Relaxed point defects in Mg2GeSeBrCl3 (P3m1)

Each is one defect in a periodic cell, named by the atoms that it adds and removes. Nearby atoms may have rearranged, and its site needn't be the most stable one. Unless it was free, the lattice is the bulk crystal's, which may come from another functional.

S in place of one Cl atom (Br7Cl20Ge7Mg14SSe7, charge +1), loosely relaxed in r2SCAN+rVV10:
56
Lattice="7.326 6.3445 0 -1.8315 9.5167 0 0 0 16.7717" pbc="T T T"
Mg 0.081 6.397 0.137
Mg 3.75 6.389 0.142
Mg 1.902 3.213 0.168
Mg -1.749 9.56 0.164
Mg 1.911 9.559 0.173
Mg 5.579 9.56 0.164
Mg 3.739 12.738 0.179
Br 1.923 5.344 1.719
Br 3.766 8.502 1.749
Br 0.078 2.155 1.767
Br 5.59 5.341 1.761
Br 0.086 8.498 1.75
Br 1.902 11.677 1.778
Br 5.59 11.694 1.755
Ge 0.281 4.385 4.804
Ge 3.885 10.748 4.793
Ge 3.9 4.496 4.864
Ge 2.116 7.632 4.91
Ge -1.495 7.771 5.197
Ge 0.185 10.696 5.16
Ge 5.91 7.445 5.513
Se 3.938 12.896 6.236
Se 2.109 3.422 6.305
Se 0.318 6.472 6.305
Se 5.737 9.783 6.274
Se 2.167 9.739 6.364
Se 3.848 6.518 6.461
Se -1.311 9.845 7.1
S -0.394 10.317 9.197
Cl -0.314 4.115 9.462
Cl 3.443 4.096 9.469
Cl 1.594 7.163 9.473
Cl 5.19 7.245 9.534
Cl 3.459 10.397 9.486
Cl 5.209 13.526 9.501
Mg 1.523 3.037 10.67
Mg 1.586 9.275 10.701
Mg 7.044 6.152 10.806
Mg -0.276 6.175 10.874
Mg 3.399 6.158 10.904
Mg 5.233 9.349 10.898
Mg 3.384 12.498 10.857
Cl 1.447 11.39 12.016
Cl -0.22 1.945 12.138
Cl -0.243 8.309 12.143
Cl 1.557 5.077 12.183
Cl 5.237 5.091 12.222
Cl 3.376 8.294 12.208
Cl 5.216 11.462 12.24
Cl 0.071 4.266 15.607
Cl 3.742 4.26 15.614
Cl 5.578 7.445 15.602
Cl 1.913 7.456 15.598
Cl 0.079 10.618 15.618
Cl 3.736 10.624 15.629
Cl 5.562 13.791 15.606

S in place of one Cl atom (Br7Cl20Ge7Mg14SSe7, atomic moments summing to 0.6 μB), relaxed in r2SCAN+rVV10:
56
Lattice="7.326 6.3445 0 -1.8315 9.5167 0 0 0 16.7717" pbc="T T T"
Mg 1.852 3.181 0.05
Mg 3.683 6.355 0.049
Mg 1.851 9.527 0.049
Mg 0.021 6.356 0.053
Mg -1.811 9.529 0.053
Mg 5.516 9.526 0.054
Mg 3.681 12.701 0.061
Br 0.023 2.123 1.639
Br 1.853 5.296 1.635
Br 5.515 5.298 1.646
Br 0.023 8.47 1.638
Br 3.686 8.468 1.635
Br 1.85 11.639 1.642
Br 5.516 11.643 1.646
Ge 0.027 4.244 5.013
Ge 3.663 4.267 5.025
Ge 1.869 7.443 5.015
Ge 3.693 10.576 5.011
Ge 5.526 7.427 5.066
Ge 0.038 10.603 5.05
Ge 5.53 13.807 5.054
Se 0.04 6.374 6.418
Se 3.69 6.374 6.448
Se 5.532 9.555 6.449
Se 3.698 12.718 6.398
Se 1.861 3.195 6.454
Se -1.766 9.569 6.485
Se 1.869 9.556 6.453
S -0.057 10.536 9.512
Cl -0.075 4.243 9.578
Cl 3.669 4.234 9.566
Cl 1.8 7.315 9.568
Cl 5.402 7.392 9.575
Cl 3.671 10.558 9.576
Cl 5.435 13.667 9.577
Mg 1.788 3.097 10.82
Mg 1.749 9.501 10.818
Mg 5.49 15.855 10.84
Mg -0.039 6.317 10.955
Mg 3.623 6.312 10.955
Mg 5.455 9.485 10.956
Mg 3.618 12.656 10.953
Cl -0.054 2.095 12.291
Cl 1.798 5.227 12.278
Cl 5.478 5.27 12.281
Cl -0.034 8.411 12.288
Cl 3.596 8.438 12.276
Cl 1.796 11.602 12.276
Cl 5.453 11.601 12.324
Cl 0.017 4.242 15.5
Cl 3.684 4.24 15.498
Cl 1.85 7.411 15.495
Cl 5.513 7.411 15.496
Cl 0.019 10.585 15.496
Cl 3.683 10.587 15.504
Cl 5.51 13.756 15.504

S in place of one Cl atom (Br16Cl47Ge16Mg32SSe16, charge -1), relaxed in r2SCAN+rVV10:
128
Lattice="14.6519 0 0 7.326 12.6889 0 0 0 16.7717" pbc="T T T"
Mg 7.301 0.007 0.038
Mg 11.004 0.006 0.04
Mg 5.465 3.156 0.049
Mg 9.153 3.168 0.048
Mg 12.841 3.157 0.049
Mg 3.655 6.322 0.038
Mg 7.32 6.345 0.048
Mg 10.987 6.344 0.046
Mg 14.65 6.321 0.039
Mg 5.506 9.528 0.04
Mg 9.152 9.544 0.049
Mg 12.799 9.529 0.038
Mg 16.479 9.515 0.032
Br 3.678 2.125 1.636
Br 7.329 2.12 1.616
Br 10.977 2.121 1.615
Br 14.626 2.124 1.636
Br 16.479 5.233 1.553
Br 5.499 5.288 1.614
Br 9.153 5.286 1.614
Br 12.805 5.289 1.615
Br 7.324 8.447 1.617
Br 10.981 8.448 1.614
Br 14.644 8.456 1.595
Br 18.313 8.456 1.595
Br 9.153 11.607 1.636
Br 16.478 11.633 1.595
Br 12.77 11.657 1.552
Br 20.186 11.656 1.554
Ge 1.834 1.06 4.967
Ge 5.507 1.051 4.99
Ge 9.157 1.053 5.009
Ge 12.814 1.054 4.985
Ge 3.663 4.244 4.99
Ge 7.329 4.233 4.998
Ge 10.989 4.235 5.001
Ge 14.653 4.24 4.987
Ge 5.49 7.405 5.009
Ge 9.161 7.4 5.002
Ge 12.824 7.405 5.01
Ge 16.487 7.396 5.005
Ge 7.32 10.573 4.985
Ge 10.997 10.572 4.987
Ge 14.649 10.583 5.005
Ge 18.32 10.578 5
Se 0.005 0.004 6.404
Se 3.663 0.003 6.406
Se 7.329 0.001 6.44
Se 10.992 0 6.431
Se 1.834 3.171 6.407
Se 5.493 3.171 6.413
Se 9.159 3.174 6.426
Se 12.826 3.171 6.413
Se 3.665 6.347 6.439
Se 7.327 6.346 6.426
Se 10.992 6.347 6.433
Se 14.656 6.345 6.433
Se 5.496 9.521 6.431
Se 9.159 9.523 6.414
Se 12.823 9.521 6.433
Se 16.485 9.518 6.421
Cl 5.493 1.049 9.671
Cl 12.818 1.048 9.67
Cl 1.83 1.055 9.678
Cl 9.156 1.054 9.671
Cl 3.657 4.231 9.671
Cl 7.324 4.228 9.667
Cl 10.988 4.227 9.667
Cl 14.656 4.23 9.669
Cl 5.492 7.401 9.671
Cl 9.156 7.401 9.668
Cl 12.821 7.4 9.669
Cl 16.483 7.401 9.675
Cl 7.319 10.575 9.67
Cl 10.993 10.575 9.668
Cl 14.652 10.571 9.675
Cl 18.313 10.571 9.674
Mg 0.004 0.001 11.033
Mg 3.655 0.001 11.033
Mg 7.321 0 11.016
Mg 10.991 -0.001 11.016
Mg 1.83 3.163 11.033
Mg 5.487 3.167 11.01
Mg 9.156 3.17 11.01
Mg 12.825 3.167 11.009
Mg 3.661 6.339 11.016
Mg 7.324 6.343 11.01
Mg 10.988 6.343 11.009
Mg 14.651 6.338 11.014
Mg 5.496 9.517 11.016
Mg 9.156 9.522 11.009
Mg 12.816 9.517 11.014
Mg 16.482 9.514 11.018
Cl 3.675 2.121 12.362
Cl 7.327 2.117 12.364
Cl 10.985 2.116 12.365
Cl 14.635 2.121 12.362
Cl 5.498 5.285 12.365
Cl 9.156 5.285 12.364
Cl 12.814 5.285 12.363
Cl 16.481 5.287 12.373
Cl 7.327 8.453 12.365
Cl 10.986 8.453 12.363
Cl 14.648 8.455 12.367
Cl 18.315 8.456 12.369
Cl 9.156 11.612 12.362
Cl 12.82 11.627 12.373
Cl 16.482 11.631 12.369
Cl 20.143 11.628 12.373
S 1.826 1.056 15.356
Cl 5.547 1.083 15.453
Cl 9.154 1.057 15.479
Cl 12.76 1.082 15.455
Cl 7.327 4.233 15.487
Cl 10.978 4.231 15.486
Cl 3.71 4.264 15.453
Cl 14.597 4.264 15.454
Cl 5.491 7.401 15.479
Cl 9.153 7.394 15.486
Cl 12.816 7.401 15.478
Cl 16.479 7.404 15.467
Cl 7.315 10.511 15.455
Cl 10.989 10.511 15.454
Cl 14.651 10.572 15.467
Cl 18.308 10.571 15.467
Mg 0.116 0.068 16.683
Mg 3.538 0.069 16.682
Mg 1.826 3.032 16.682
